Relaxed crystal structures

Li2NiFeO4 (I-4m2), relaxed in r2SCAN:
{"group": "I-4m2", "cell": {"a": 4.023, "c": 8.36}, "sites": [["Li", "2a", 0, 0, 0], ["Li", "2c", 0, 0.5, 0.25], ["Ni", "2b", 0, 0, 0.5], ["Fe", "2d", 0, 0.5, 0.75], ["O", "4e", 0, 0, 0.2567], ["O", "4f", 0, 0.5, 0.5288]]}

Cs2LiFeO4 (I-4m2), relaxed in r2SCAN:
{"group": "I-4m2", "cell": {"a": 5.635, "c": 9.024}, "sites": [["Fe", "2a", 0, 0, 0], ["Li", "2d", 0, 0.5, 0.75], ["Cs", "2b", 0, 0, 0.5], ["Cs", "2c", 0, 0.5, 0.25], ["O", "8i", 0.2308, 0, 0.1216]]}

Li2CuFeO4 (I-4m2), relaxed in r2SCAN:
{"group": "I-4m2", "cell": {"a": 4.033, "c": 8.488}, "sites": [["Li", "2a", 0, 0, 0], ["Li", "2c", 0, 0.5, 0.25], ["Cu", "2b", 0, 0, 0.5], ["Fe", "2d", 0, 0.5, 0.75], ["O", "4e", 0, 0, 0.2717], ["O", "4f", 0, 0.5, 0.5163]]}

Li2CoFeO4 (I-4m2), relaxed in r2SCAN:
{"group": "I-4m2", "cell": {"a": 4.045, "c": 8.548}, "sites": [["Li", "2a", 0, 0, 0], ["Li", "2c", 0, 0.5, 0.25], ["Co", "2b", 0, 0, 0.5], ["Fe", "2d", 0, 0.5, 0.75], ["O", "4e", 0, 0, 0.2702], ["O", "4f", 0, 0.5, 0.5175]]}

Li2FePdO4 (I-4m2), relaxed in r2SCAN:
{"group": "I-4m2", "cell": {"a": 4.177, "c": 8.472}, "sites": [["Li", "2a", 0, 0, 0], ["Li", "2c", 0, 0.5, 0.25], ["Pd", "2b", 0, 0, 0.5], ["Fe", "2d", 0, 0.5, 0.75], ["O", "4e", 0, 0, 0.2599], ["O", "4f", 0, 0.5, 0.5165]]}

Li2MnFeO4 (I-4m2), relaxed in r2SCAN:
{"group": "I-4m2", "cell": {"a": 4.073, "c": 8.467}, "sites": [["Li", "2a", 0, 0, 0], ["Li", "2c", 0, 0.5, 0.25], ["Mn", "2b", 0, 0, 0.5], ["Fe", "2d", 0, 0.5, 0.75], ["O", "4e", 0, 0, 0.27], ["O", "4f", 0, 0.5, 0.5131]]}

LiMnFe2O4 (I-4m2), relaxed in r2SCAN:
{"group": "I-4m2", "cell": {"a": 4.252, "c": 8.451}, "sites": [["Li", "2a", 0, 0, 0], ["Mn", "2c", 0, 0.5, 0.25], ["Fe", "2b", 0, 0, 0.5], ["Fe", "2d", 0, 0.5, 0.75], ["O", "4e", 0, 0, 0.2588], ["O", "4f", 0, 0.5, 0.5102]]}

LiNiFe2O4 (I-4m2), relaxed in r2SCAN:
{"group": "I-4m2", "cell": {"a": 4.145, "c": 8.398}, "sites": [["Li", "2a", 0, 0, 0], ["Ni", "2c", 0, 0.5, 0.25], ["Fe", "2b", 0, 0, 0.5], ["Fe", "2d", 0, 0.5, 0.75], ["O", "4e", 0, 0, 0.2542], ["O", "4f", 0, 0.5, 0.4982]]}

LiZnFe2O4 (I-4m2), relaxed in r2SCAN:
{"group": "I-4m2", "cell": {"a": 4.178, "c": 8.481}, "sites": [["Li", "2a", 0, 0, 0], ["Zn", "2c", 0, 0.5, 0.25], ["Fe", "2b", 0, 0, 0.5], ["Fe", "2d", 0, 0.5, 0.75], ["O", "4e", 0, 0, 0.2542], ["O", "4f", 0, 0.5, 0.5004]]}
